Relaxed structures from a DFT study of interstitial H in amorphous InGaZnO4 (cooled at 3 K/ps)

They can include metastable forms and reference structures, such as a clean host or a free molecule. Learned potentials proposed many of the starting structures, and made any amorphous part.

A periodic cell (24 Ga, 1 H, 24 In, 96 O and 24 Zn atoms, charge -1), relaxed in HSE06:
169
Lattice="12.7568 0 0 0 12.7568 0 0 0 12.7568" pbc="T T T"
O 12.437 8.273 0.139
Zn 2.562 10.681 0.1
H 7.807 1.054 0.232
O 4.99 3.942 0.327
O 4.83 10.386 0.335
O 2.548 8.65 0.396
Ga 8.602 9.059 0.413
O 9.911 10.479 0.405
O 10.307 0.933 0.457
O 5.203 7.366 0.492
O 1.684 5.436 0.612
O 9.575 7.47 0.637
O 5.165 0.779 0.688
Zn 12.553 4.795 0.906
Ga 4.274 8.777 1.071
Zn 5.288 5.632 1.209
In 11.919 10.105 1.162
In 6.271 11.735 1.234
O 11.796 3.089 1.29
Ga 8.43 4.374 1.305
O 2.631 2.407 1.443
Zn 5.817 2.528 1.407
Zn 12.129 0.951 1.468
In 1.2 7.424 1.486
O 7.16 5.591 1.743
Zn 8.89 1.274 1.817
O 2.48 11.791 1.757
O 7.656 2.827 2.019
Zn 2.573 4.314 2.022
O 7.776 9.666 1.962
O 12.233 6.231 2.204
O 11.497 11.899 2.281
O 7.935 12.425 2.4
In 3.6 0.778 2.465
O 9.771 4.823 2.468
In 10.271 6.929 2.638
O 0.61 9.27 2.597
In 9.412 10.953 2.637
O 10.689 9.179 2.793
O 4.213 5.261 2.869
O 3.864 9 2.898
O 5.105 12.087 3.002
O 4.977 2.322 3.169
In 11.109 3.295 3.258
O 2.107 6.795 3.263
In 1.977 10.631 3.36
O 12.544 1.378 3.464
O 1.342 3.883 3.529
Ga 7.13 6.08 3.518
Ga 3.935 7.173 3.645
O 9.62 1.938 3.724
O 5.843 7.371 3.728
O 8.552 7.214 3.777
Zn 7.339 8.801 3.774
Zn 7.822 2.838 4.007
Ga 4.835 3.911 3.997
Zn 4.809 10.375 3.991
Zn 6.756 12.441 4.03
Ga 12.085 9.253 4.05
Ga 11.775 12.457 4.123
In 0.524 5.713 4.221
O 2.57 0.918 4.407
Ga 1.239 2.252 4.373
O 6.642 4.441 4.405
O 6.647 10.499 4.522
O 0.172 10.994 4.54
O 9.958 11.739 4.508
O 12.078 7.401 4.568
O 11.642 4.484 4.823
O 7.384 1.201 5.025
O 3.164 10.692 5.077
O 3.683 3.945 5.429
O 3.691 7.181 5.483
In 9.392 0.782 5.638
O 11.183 9.444 5.716
O 11.452 0.582 5.82
O 0.881 2.511 6.199
Zn 10.332 4.768 6.16
Ga 3.121 5.568 6.154
Ga 11.256 7.666 6.18
O 8.256 9.18 6.194
In 3.024 12.539 6.2
O 8.77 3.486 6.284
O 9.802 6.608 6.348
Zn 9.667 10.579 6.267
Zn 6.999 4.446 6.441
O 1.303 5.678 6.41
O 5.235 12.275 6.501
Zn 6.328 1.162 6.598
O 6.988 6.327 6.646
O 1.153 8.91 6.652
In 6.679 10.505 6.677
Zn 5.325 7.198 6.811
O 5.214 9.084 6.835
In 3.176 9.204 6.776
O 8.305 12.021 6.825
Ga 8.314 7.514 6.93
In 12.717 10.549 6.872
Ga 0.007 1.077 6.986
O 1.073 12.323 6.964
Zn 3.889 2.853 7.066
O 5.888 3.001 7.182
Zn 0.73 4.037 7.479
O 4.353 5.615 7.521
O 10.917 11.04 7.803
O 3.462 1.113 7.918
O 11.814 7.571 7.897
Ga 9.329 3.127 8.03
O 9.827 1.341 8.055
O 10.819 4.187 8.062
O 3.25 11.013 8.097
In 1.01 7.159 8.169
O 2.579 3.665 8.365
O 2.953 7.796 8.36
O 6.603 0.937 8.615
In 4.922 12.292 8.63
O 12.672 1.685 8.712
O 8.557 7.93 8.712
O 6.737 10.863 8.949
In 8.352 12.488 8.874
Ga 6.397 2.739 9.053
Ga 3.751 4.959 9.074
O 0.37 5.154 9.126
Zn 10.366 7.548 9.107
O 8.027 3.619 9.226
O 0.308 10.34 9.273
Ga 2.012 11.117 9.427
In 2.051 1.941 9.542
Ga 10.984 1.34 9.625
Ga 11.119 10.673 9.577
O 5.043 3.841 9.681
Zn 8.116 9.428 9.748
Ga 11.469 4.625 9.83
O 9.306 10.959 10.067
O 1.645 12.714 10.22
O 10.114 5.952 10.271
O 1.222 7.393 10.431
In 3.303 8.007 10.397
O 9.106 0.911 10.502
O 5.23 8.57 10.527
O 11.125 8.875 10.487
O 11.465 12.433 10.533
O 11.013 2.953 10.556
O 3.411 5.829 10.626
Zn 8.482 4.958 10.675
O 4.853 12.192 10.675
O 2.526 10.018 10.856
O 6.276 2.283 11.085
In 0.467 9.162 11.114
O 1.339 3.257 11.161
In 1.405 5.344 11.192
In 5.883 10.41 11.168
O 3.381 1.78 11.282
O 6.757 5.516 11.277
Ga 5.582 4.114 11.41
Ga 0.308 12.508 11.461
Ga 4.967 0.996 11.634
Zn 6.316 7.345 11.618
O 7.663 8.813 11.615
Zn 8.1 2.058 11.749
O 12.088 5.349 11.79
In 10.961 7.104 11.926
In 9.344 12.157 11.97
O 7.312 11.539 12.205
Zn 10.72 2.776 12.45
O 8.92 3.812 12.356
O 0.406 10.901 12.383
Ga 2.033 2.201 12.509
O 0.613 0.993 12.721

A periodic cell (24 Ga, 24 In, 96 O and 24 Zn atoms), relaxed in r2SCAN:
168
Lattice="12.7568 0 0 0 12.7568 0 0 0 12.7568" pbc="T T T"
Zn 2.572 10.673 0.087
O 12.415 8.254 0.162
O 4.819 10.366 0.338
O 10.105 0.968 0.419
O 4.883 3.954 0.359
O 2.537 8.622 0.393
Ga 8.588 9.02 0.431
O 9.882 10.45 0.424
O 5.224 7.369 0.525
O 1.68 5.404 0.624
O 5.165 0.74 0.747
O 9.534 7.428 0.666
Zn 12.569 4.727 0.92
Ga 4.255 8.763 1.09
Zn 5.245 5.634 1.229
In 11.901 10.112 1.181
O 11.767 3.033 1.306
Ga 8.419 4.334 1.289
In 6.255 11.661 1.29
Zn 5.757 2.535 1.375
Zn 12.138 0.958 1.497
O 2.607 2.375 1.483
In 1.179 7.399 1.495
O 2.467 11.77 1.74
O 7.117 5.51 1.757
O 7.654 2.706 1.851
O 7.696 9.689 1.929
Zn 8.987 1.238 1.953
Zn 2.562 4.286 2.03
O 12.218 6.17 2.198
O 11.456 11.954 2.266
O 7.915 12.445 2.401
In 3.608 0.742 2.48
O 9.727 4.789 2.497
O 0.581 9.25 2.608
In 10.277 6.901 2.691
In 9.373 10.946 2.666
O 10.654 9.195 2.806
O 4.174 5.245 2.89
O 3.84 8.992 2.921
O 5.086 12.033 3.062
O 5.017 2.303 3.183
In 11.11 3.305 3.297
O 2.073 6.805 3.295
In 1.983 10.598 3.357
O 12.523 1.39 3.489
O 1.303 3.873 3.524
Ga 7.123 6.05 3.522
Ga 3.906 7.15 3.659
O 5.818 7.338 3.717
Zn 7.279 8.773 3.704
O 9.569 1.978 3.752
O 8.517 7.227 3.769
Zn 7.681 2.762 3.87
Ga 4.805 3.891 4.007
Ga 12.06 9.256 4.065
Zn 4.813 10.322 4.055
Zn 6.74 12.413 4.063
Ga 11.751 12.466 4.144
In 0.511 5.707 4.261
O 2.567 0.905 4.414
Ga 1.242 2.246 4.386
O 6.639 4.394 4.387
O 11.978 7.375 4.534
O 6.681 10.453 4.528
O 0.151 10.999 4.539
O 9.932 11.769 4.526
O 11.627 4.478 4.885
O 7.34 1.203 5.008
O 3.153 10.659 5.096
O 3.651 3.915 5.438
O 3.681 7.153 5.503
In 9.367 0.86 5.681
O 11.154 9.444 5.728
O 11.435 0.606 5.837
O 0.906 2.503 6.22
Zn 10.318 4.735 6.22
Ga 3.112 5.542 6.191
Ga 11.199 7.655 6.18
In 3.016 12.513 6.207
Zn 9.662 10.62 6.28
O 8.77 3.412 6.374
Zn 7.022 4.402 6.397
O 1.287 5.658 6.429
O 9.76 6.572 6.36
O 8.293 9.187 6.356
O 5.234 12.25 6.508
Zn 6.313 1.137 6.601
O 6.982 6.284 6.603
O 1.122 8.862 6.623
In 6.674 10.484 6.696
Zn 5.329 7.169 6.796
O 5.208 9.052 6.809
In 3.156 9.159 6.776
O 8.27 12.053 6.816
In 12.706 10.528 6.887
Ga 0.011 1.07 6.995
Ga 8.286 7.478 6.987
O 1.065 12.308 6.987
Zn 3.859 2.82 7.055
O 5.882 2.994 7.17
Zn 0.724 4.01 7.509
O 4.384 5.58 7.533
O 10.902 11.074 7.818
O 3.463 1.099 7.934
O 11.772 7.575 7.902
O 9.838 1.313 8.094
Ga 9.334 3.099 8.119
O 10.793 4.193 8.124
O 3.24 10.983 8.097
In 0.977 7.139 8.18
O 2.585 3.658 8.375
O 2.939 7.757 8.369
In 4.903 12.269 8.65
O 6.58 0.935 8.652
O 12.687 1.686 8.725
O 8.479 7.788 8.811
In 8.342 12.457 8.874
Ga 6.359 2.737 9.012
O 6.728 10.846 8.968
Ga 3.77 4.938 9.091
O 0.364 5.126 9.142
Zn 10.342 7.549 9.125
O 0.3 10.306 9.262
O 8.035 3.518 9.39
Ga 2.001 11.099 9.429
Ga 11.031 1.295 9.624
In 2.081 1.923 9.564
Ga 11.107 10.636 9.581
O 5.02 3.756 9.728
Zn 8.091 9.383 9.723
Ga 11.472 4.602 9.885
O 9.282 10.908 10.067
O 1.64 12.696 10.237
O 10.114 5.955 10.294
In 3.299 7.991 10.414
O 9.082 0.86 10.514
O 1.212 7.36 10.451
O 5.23 8.575 10.514
O 11.108 8.859 10.5
O 10.969 2.906 10.569
O 11.449 12.401 10.562
Zn 8.434 5.14 10.681
O 3.445 5.801 10.654
O 4.811 12.165 10.698
O 2.512 10.008 10.87
In 0.457 9.14 11.132
O 1.336 3.223 11.178
In 1.421 5.315 11.203
In 5.909 10.42 11.185
O 3.411 1.758 11.325
O 6.323 2.268 11.274
Zn 8.255 2.357 11.292
O 6.695 5.516 11.286
Ga 5.549 4.074 11.461
Ga 0.306 12.488 11.481
Zn 6.275 7.354 11.621
O 7.618 8.861 11.637
Ga 4.999 0.947 11.684
O 12.079 5.285 11.801
In 10.957 7.064 11.969
In 9.34 12.103 11.957
O 7.264 11.725 12.21
O 8.95 3.882 12.322
O 0.394 10.884 12.4
Ga 2.041 2.175 12.533
Zn 10.707 2.773 12.468
O 0.571 0.998 12.73

A periodic cell (24 Ga, 1 H, 24 In, 96 O and 24 Zn atoms, charge +1), relaxed in r2SCAN:
169
Lattice="12.7568 0 0 0 12.7568 0 0 0 12.7568" pbc="T T T"
O 12.342 8.225 0.095
Zn 2.521 10.636 0.064
O 9.585 1.177 0.206
O 4.837 10.31 0.32
O 5.038 3.869 0.433
O 2.538 8.573 0.363
Ga 8.617 9.036 0.374
O 9.813 10.544 0.384
O 5.232 7.347 0.548
O 1.709 5.352 0.614
O 9.51 7.443 0.711
O 5.259 0.678 0.852
Zn 12.684 4.595 1.036
Ga 4.239 8.735 1.096
In 11.864 10.134 1.126
Zn 5.301 5.589 1.186
O 11.776 2.923 1.347
In 6.257 11.534 1.349
Ga 8.466 4.318 1.446
In 1.142 7.38 1.44
O 2.613 2.309 1.474
Zn 5.85 2.451 1.531
Zn 12.512 0.994 1.6
O 2.463 11.741 1.714
O 7.164 5.552 1.771
O 7.65 9.72 1.838
Zn 8.955 1.259 2.008
Zn 2.623 4.233 2.005
O 7.667 2.758 2.097
O 12.187 6.159 2.125
O 11.47 12.055 2.189
O 7.889 12.433 2.412
In 3.64 0.685 2.502
O 0.547 9.243 2.537
In 9.364 10.978 2.639
O 9.75 4.78 2.687
In 10.274 6.904 2.767
O 10.634 9.243 2.765
O 4.185 5.233 2.863
O 3.821 8.99 2.924
O 5.08 11.944 3.124
O 4.959 2.269 3.253
O 2.047 6.823 3.259
In 2.019 10.513 3.315
In 11.17 3.247 3.358
O 12.634 1.383 3.525
O 1.32 3.875 3.492
Ga 7.097 6.075 3.537
Ga 3.881 7.123 3.642
Zn 7.222 8.78 3.571
O 5.787 7.36 3.701
O 9.657 1.897 3.779
O 8.481 7.282 3.778
Ga 4.803 3.888 4.015
Ga 12.044 9.287 4.027
Zn 7.868 2.884 4.119
Zn 6.72 12.43 4.086
Ga 11.775 12.454 4.101
In 0.534 5.725 4.247
Zn 4.842 10.248 4.172
O 2.614 0.911 4.426
Ga 1.332 2.274 4.417
O 6.594 4.455 4.43
O 11.934 7.381 4.478
O 0.166 10.981 4.485
O 9.964 11.717 4.504
O 6.765 10.415 4.553
O 11.711 4.466 4.91
O 7.37 1.203 5.038
O 3.126 10.631 5.094
O 3.628 3.908 5.44
O 3.66 7.117 5.487
In 9.386 0.758 5.673
O 11.154 9.456 5.717
O 11.456 0.59 5.778
Zn 10.302 4.812 6.11
O 0.93 2.5 6.237
O 8.724 3.543 6.171
Ga 3.117 5.523 6.22
Ga 11.224 7.678 6.168
In 3.017 12.495 6.178
O 9.745 6.634 6.284
Zn 9.674 10.611 6.312
Zn 6.921 4.458 6.449
O 1.285 5.672 6.431
O 5.222 12.271 6.493
Zn 6.281 1.18 6.588
O 1.081 8.837 6.603
O 5.163 9.083 6.649
O 6.961 6.328 6.704
In 6.653 10.491 6.715
Zn 5.293 7.203 6.772
In 3.11 9.164 6.787
O 8.25 12.014 6.788
O 8.345 9.246 6.85
In 12.722 10.544 6.887
Ga 12.747 1.058 6.954
O 1.072 12.321 6.955
Zn 3.869 2.814 7.058
Ga 8.313 7.452 7.061
O 5.858 3.011 7.209
Zn 0.714 4.027 7.464
O 4.394 5.598 7.559
O 10.925 11.185 7.781
O 3.421 1.097 7.93
O 9.767 1.373 7.939
Ga 9.273 3.148 7.921
O 11.764 7.528 7.888
O 10.736 4.232 8.028
O 3.232 10.982 8.088
In 0.975 7.122 8.178
O 2.608 3.675 8.357
O 2.92 7.781 8.391
O 6.538 0.956 8.634
In 4.865 12.301 8.639
O 12.608 1.653 8.69
In 8.272 12.48 8.817
O 8.482 7.522 8.96
O 6.659 10.824 8.96
Ga 6.427 2.768 9.074
O 7.993 3.783 9.1
Ga 3.799 4.933 9.12
O 0.342 5.046 9.147
Zn 10.458 7.64 9.237
O 0.319 10.387 9.221
In 1.966 1.901 9.411
Ga 11.078 10.748 9.546
Ga 2.031 11.108 9.453
Ga 10.898 1.325 9.582
Zn 8.107 9.346 9.623
O 5.096 3.817 9.805
Ga 11.408 4.561 9.785
Zn 8.326 5.653 9.809
O 9.202 10.953 9.999
O 10.243 5.985 10.305
O 1.7 12.733 10.275
O 9.049 0.945 10.364
O 1.113 7.321 10.435
O 11.058 9.055 10.431
In 3.226 7.945 10.467
O 5.19 8.469 10.496
O 10.97 2.91 10.55
O 11.406 12.446 10.556
O 3.35 5.775 10.656
O 4.663 12.045 10.671
O 2.471 9.971 10.875
O 1.594 3.125 11.12
In 0.358 9.132 11.057
In 5.832 10.341 11.103
O 6.442 2.092 11.2
In 1.361 5.237 11.184
O 7.064 5.72 11.255
Ga 0.279 12.491 11.438
O 3.806 1.766 11.474
Ga 4.94 3.273 11.529
Zn 8.34 2.311 11.63
O 7.601 8.986 11.596
Zn 6.292 7.409 11.685
Ga 5.413 0.567 11.764
O 12.086 5.064 11.909
In 9.195 12.156 11.862
H 7.575 5.297 11.964
O 7.016 11.95 12.083
In 10.953 6.78 12.165
O 0.359 10.879 12.351
Ga 2.212 2.042 12.485
Zn 10.735 2.925 12.475
O 8.979 3.962 12.484
O 0.671 0.972 12.691

A periodic cell (24 Ga, 1 H, 24 In, 96 O and 24 Zn atoms, charge +1), relaxed in HSE06:
169
Lattice="12.7568 0 0 0 12.7568 0 0 0 12.7568" pbc="T T T"
O 12.355 8.232 0.09
Zn 2.491 10.626 0.094
O 9.572 1.16 0.203
O 4.861 10.303 0.339
O 5.064 3.866 0.413
O 2.526 8.595 0.407
Ga 8.624 9.045 0.381
O 9.822 10.548 0.376
O 5.203 7.339 0.547
O 1.693 5.36 0.612
O 9.535 7.458 0.688
O 5.267 0.671 0.854
Zn 12.652 4.623 1.021
Ga 4.236 8.738 1.105
In 11.87 10.129 1.124
Zn 5.292 5.582 1.186
O 11.768 2.933 1.348
Ga 8.455 4.309 1.435
In 6.263 11.54 1.353
O 2.622 2.305 1.472
Zn 5.841 2.452 1.535
In 1.143 7.382 1.452
Zn 12.509 1.002 1.602
O 2.471 11.741 1.748
O 7.161 5.544 1.758
O 7.676 9.725 1.85
Zn 8.937 1.258 2.009
Zn 2.601 4.236 2.012
O 7.662 2.759 2.107
O 12.187 6.177 2.135
O 11.471 12.045 2.187
O 7.9 12.415 2.41
In 3.642 0.691 2.517
O 0.547 9.249 2.539
O 9.756 4.782 2.647
In 9.386 10.982 2.625
In 10.269 6.9 2.738
O 10.64 9.246 2.752
O 4.181 5.231 2.862
O 3.823 8.986 2.934
O 5.091 11.962 3.117
O 4.95 2.28 3.254
In 11.153 3.254 3.347
O 2.049 6.814 3.262
In 2.006 10.515 3.328
O 12.628 1.379 3.529
O 1.315 3.876 3.504
Ga 7.095 6.073 3.515
Ga 3.885 7.126 3.649
Zn 7.228 8.777 3.578
O 5.792 7.356 3.682
O 9.661 1.899 3.781
O 8.488 7.266 3.753
Ga 4.803 3.898 4.017
Ga 12.039 9.286 4.02
Zn 7.866 2.877 4.128
Zn 6.742 12.409 4.087
Ga 11.773 12.45 4.098
In 0.526 5.726 4.237
Zn 4.825 10.274 4.154
O 2.616 0.925 4.437
Ga 1.32 2.273 4.418
O 6.595 4.465 4.427
O 11.944 7.387 4.476
O 0.161 10.979 4.473
O 9.962 11.714 4.493
O 6.737 10.406 4.564
O 11.692 4.481 4.88
O 7.386 1.188 5.046
O 3.12 10.647 5.096
O 3.639 3.919 5.444
O 3.68 7.112 5.489
In 9.39 0.738 5.666
O 11.168 9.457 5.712
O 11.448 0.575 5.779
Zn 10.303 4.816 6.115
O 0.903 2.503 6.23
O 8.722 3.553 6.174
Ga 3.119 5.53 6.214
Ga 11.221 7.68 6.153
In 3.011 12.504 6.182
O 9.744 6.643 6.286
Zn 9.676 10.597 6.314
Zn 6.923 4.465 6.447
O 1.291 5.678 6.428
O 5.216 12.265 6.509
Zn 6.293 1.166 6.594
O 1.102 8.868 6.629
O 5.159 9.085 6.709
In 6.649 10.485 6.721
O 6.95 6.328 6.776
Zn 5.277 7.203 6.828
In 3.119 9.194 6.801
O 8.327 9.236 6.78
O 8.257 12.011 6.8
Ga 12.741 1.056 6.948
In 12.725 10.547 6.888
O 1.065 12.321 6.931
Zn 3.87 2.818 7.061
Ga 8.31 7.458 7.057
O 5.858 3.003 7.204
Zn 0.728 4.037 7.463
O 4.364 5.589 7.577
O 10.934 11.145 7.786
O 3.414 1.092 7.928
O 9.771 1.376 7.943
Ga 9.27 3.144 7.917
O 11.784 7.511 7.86
O 10.729 4.228 8.03
O 3.227 10.995 8.105
In 0.986 7.13 8.165
O 2.6 3.653 8.365
O 2.921 7.786 8.374
O 6.54 0.953 8.635
In 4.864 12.305 8.639
O 12.612 1.638 8.686
In 8.267 12.472 8.822
O 8.511 7.557 8.947
O 6.675 10.824 8.966
Ga 6.423 2.769 9.059
O 7.987 3.782 9.085
Ga 3.786 4.907 9.13
O 0.341 5.045 9.155
Zn 10.486 7.639 9.213
O 0.323 10.402 9.245
In 1.949 1.893 9.409
Ga 2.036 11.107 9.475
Ga 10.898 1.326 9.581
Ga 11.09 10.749 9.556
Zn 8.108 9.353 9.657
O 5.087 3.798 9.809
Ga 11.408 4.56 9.782
Zn 8.333 5.671 9.789
O 9.216 10.958 10.006
O 10.252 5.993 10.293
O 1.701 12.736 10.283
O 9.054 0.928 10.36
O 1.123 7.333 10.417
In 3.23 7.944 10.429
O 11.077 9.046 10.427
O 5.179 8.481 10.512
O 10.981 2.908 10.55
O 3.327 5.783 10.638
O 11.415 12.452 10.55
O 4.683 12.039 10.662
O 2.469 9.956 10.883
O 1.621 3.126 11.118
In 0.371 9.132 11.057
In 5.825 10.34 11.121
O 6.434 2.068 11.194
In 1.355 5.239 11.183
O 7.085 5.75 11.236
Ga 0.279 12.491 11.438
O 3.808 1.745 11.494
Ga 4.942 3.24 11.527
Zn 8.326 2.289 11.622
O 7.593 8.993 11.615
Zn 6.279 7.415 11.7
Ga 5.409 0.554 11.771
O 12.086 5.099 11.901
H 7.572 5.298 11.937
In 9.186 12.149 11.86
In 10.964 6.818 12.128
O 7.018 11.938 12.093
O 0.359 10.879 12.354
Ga 2.212 2.036 12.487
Zn 10.713 2.907 12.478
O 8.958 3.933 12.479
O 0.673 0.969 12.692

A periodic cell (24 Ga, 1 H, 24 In, 96 O and 24 Zn atoms, charge +1), relaxed in r2SCAN:
169
Lattice="12.7568 0 0 0 12.7568 0 0 0 12.7568" pbc="T T T"
Zn 2.575 10.688 0.087
O 9.635 1.065 0.243
O 12.376 8.271 0.168
O 4.776 10.374 0.326
O 5.011 3.95 0.355
O 2.521 8.615 0.386
Ga 8.543 9.051 0.41
O 9.857 10.476 0.423
O 5.224 7.37 0.544
O 1.65 5.39 0.617
O 9.485 7.468 0.71
O 5.187 0.773 0.75
Ga 4.241 8.763 1.089
Zn 12.653 4.643 1.184
In 11.891 10.157 1.19
Zn 5.303 5.632 1.254
In 6.235 11.663 1.273
O 11.811 2.93 1.36
Ga 8.475 4.334 1.355
O 2.568 2.366 1.478
Zn 5.81 2.542 1.454
In 1.155 7.409 1.492
Zn 12.548 0.967 1.655
O 7.179 5.546 1.779
O 2.426 11.798 1.754
O 7.634 9.72 1.889
Zn 8.925 1.25 2.011
O 7.654 2.765 2.029
Zn 2.599 4.281 2.022
O 11.488 12.05 2.231
O 12.233 6.196 2.268
O 7.88 12.431 2.425
In 3.616 0.737 2.494
O 9.761 4.782 2.614
O 0.557 9.254 2.602
In 10.262 6.905 2.718
In 9.343 10.954 2.652
O 10.638 9.227 2.798
O 4.164 5.242 2.875
O 3.827 9.009 2.925
O 5.088 11.999 3.073
O 4.949 2.304 3.196
O 2.064 6.825 3.294
In 2.003 10.553 3.347
In 11.133 3.241 3.353
O 1.301 3.892 3.513
Ga 7.117 6.055 3.55
O 12.617 1.382 3.564
Zn 7.202 8.759 3.581
Ga 3.888 7.152 3.661
O 5.79 7.337 3.685
O 9.62 1.898 3.781
O 8.495 7.265 3.799
Ga 4.777 3.893 4.018
Zn 7.801 2.846 4.062
Ga 12.031 9.266 4.067
Zn 4.831 10.306 4.104
Zn 6.731 12.398 4.083
Ga 11.75 12.452 4.138
In 0.508 5.739 4.277
O 2.614 0.935 4.444
Ga 1.315 2.288 4.437
O 6.575 4.432 4.415
O 0.142 10.979 4.537
O 9.941 11.719 4.513
O 11.939 7.391 4.556
O 6.727 10.397 4.581
O 11.67 4.46 4.901
O 7.349 1.181 5.038
O 3.143 10.656 5.1
O 3.605 3.92 5.447
O 3.661 7.148 5.509
In 9.364 0.746 5.679
O 11.093 9.456 5.731
O 11.441 0.577 5.819
Zn 10.216 4.793 6.037
O 8.661 3.519 6.152
Ga 3.101 5.547 6.213
Ga 11.153 7.678 6.19
In 3.003 12.512 6.209
O 0.926 2.495 6.258
Zn 6.867 4.437 6.435
O 9.706 6.607 6.379
Zn 9.638 10.589 6.365
O 1.274 5.68 6.457
O 5.208 12.247 6.52
Zn 6.261 1.151 6.588
O 6.913 6.312 6.642
O 1.078 8.866 6.622
In 6.632 10.475 6.739
O 5.16 9.065 6.789
In 3.111 9.179 6.785
O 8.24 11.985 6.805
Zn 5.26 7.193 6.854
In 12.69 10.554 6.851
Ga 12.74 1.063 6.997
O 8.319 9.212 6.973
O 1.059 12.314 6.995
Zn 3.815 2.811 7.066
Ga 8.243 7.403 7.134
O 5.814 2.983 7.183
Zn 0.751 4.019 7.486
O 4.349 5.587 7.576
O 10.927 11.145 7.813
O 3.418 1.096 7.948
Ga 9.199 3.099 7.888
O 10.709 4.135 7.911
O 11.744 7.572 7.899
O 9.729 1.338 7.955
O 3.212 10.984 8.106
In 0.952 7.159 8.181
O 2.57 3.657 8.413
O 2.895 7.795 8.395
O 6.552 0.942 8.634
O 12.582 1.665 8.723
In 4.856 12.297 8.666
In 8.272 12.436 8.848
Ga 6.378 2.741 9.038
O 8.415 7.427 9.034
O 6.665 10.834 8.999
O 7.967 3.732 9.107
Ga 3.778 4.909 9.143
O 0.29 5.082 9.155
Zn 10.373 7.519 9.155
O 0.264 10.288 9.289
Ga 1.968 11.09 9.43
Ga 10.899 1.31 9.593
In 2.039 1.91 9.56
Ga 11.355 4.485 9.585
Zn 8.057 9.29 9.626
Ga 11.092 10.659 9.566
O 5.056 3.773 9.786
O 9.24 10.851 9.991
Zn 8.283 5.523 10.059
O 1.598 12.693 10.228
O 10.234 5.874 10.294
O 9.077 0.889 10.392
In 3.262 7.973 10.446
O 1.12 7.314 10.472
O 5.2 8.555 10.524
O 11.061 8.851 10.504
O 10.995 2.929 10.577
O 11.384 12.392 10.588
O 3.372 5.81 10.661
O 4.79 12.196 10.714
O 2.484 9.994 10.869
In 0.442 9.139 11.149
O 6.433 2.256 11.234
O 1.293 3.22 11.184
In 1.363 5.288 11.202
O 6.792 5.565 11.232
In 5.875 10.419 11.153
O 3.424 1.782 11.3
Ga 5.731 4.085 11.478
Ga 0.261 12.485 11.467
Zn 8.342 2.219 11.637
Zn 6.268 7.361 11.646
O 7.617 8.866 11.596
Ga 5.026 0.989 11.682
H 11.208 4.757 11.909
In 9.286 12.058 11.866
In 10.853 7.181 11.975
O 11.945 5.336 12.164
O 7.228 11.713 12.18
O 0.386 10.895 12.404
Ga 2.07 2.183 12.507
Zn 10.75 2.651 12.527
O 9.083 3.836 12.46
O 0.585 1.006 12.697
